Relaxed crystal structures

Tl3AsS3 (R3m), relaxed in rev-vdW-DF2:
{"group": "R3m", "cell": {"a": 9.629, "c": 7.047}, "sites": [["Tl", "9b", 0.7959, 0.2041, 0.757], ["As", "3a", 0, 0, -0.0002], ["S", "9b", 0.123, 0.877, 0.858]]}

TlSc2AsS2 (P-3m1), relaxed in rev-vdW-DF2:
{"group": "P-3m1", "cell": {"a": 3.81, "c": 10.571}, "sites": [["As", "1a", 0, 0, 0], ["Sc", "2d", "1/3", "2/3", 0.1535], ["S", "2d", "2/3", "1/3", 0.283], ["Tl", "1b", 0, 0, 0.5]]}

TlLu2AsS2 (P-3m1), relaxed in rev-vdW-DF2:
{"group": "P-3m1", "cell": {"a": 3.954, "c": 10.724}, "sites": [["As", "1a", 0, 0, 0], ["Lu", "2d", "1/3", "2/3", 0.1565], ["S", "2d", "2/3", "1/3", 0.2893], ["Tl", "1b", 0, 0, 0.5]]}

Lu3TlAs2S2 (R-3m), relaxed in rev-vdW-DF2:
{"group": "R-3m", "cell": {"a": 3.969, "c": 41.96}, "sites": [["Lu", "3a", 0, 0, 0], ["As", "6c", 0, 0, 0.3726], ["Lu", "6c", 0, 0, 0.2541], ["S", "6c", 0, 0, 0.1129], ["Tl", "3b", 0, 0, 0.5]]}

TlSc2AsSe2 (P-3m1), relaxed in rev-vdW-DF2:
{"group": "P-3m1", "cell": {"a": 3.903, "c": 10.841}, "sites": [["As", "1a", 0, 0, 0], ["Sc", "2d", "1/3", "2/3", 0.1456], ["Se", "2d", "2/3", "1/3", 0.2845], ["Tl", "1b", 0, 0, 0.5]]}

TlLu2AsSe2 (P-3m1), relaxed in rev-vdW-DF2:
{"group": "P-3m1", "cell": {"a": 4.039, "c": 11.017}, "sites": [["As", "1a", 0, 0, 0], ["Lu", "2d", "1/3", "2/3", 0.1493], ["Se", "2d", "2/3", "1/3", 0.2911], ["Tl", "1b", 0, 0, 0.5]]}

TlLu2AsSe2 (P-3m1), relaxed in r2SCAN:
{"group": "P-3m1", "cell": {"a": 4.06, "c": 11.069}, "sites": [["As", "1a", 0, 0, 0], ["Lu", "2d", "1/3", "2/3", 0.1492], ["Se", "2d", "2/3", "1/3", 0.2895], ["Tl", "1b", 0, 0, 0.5]]}
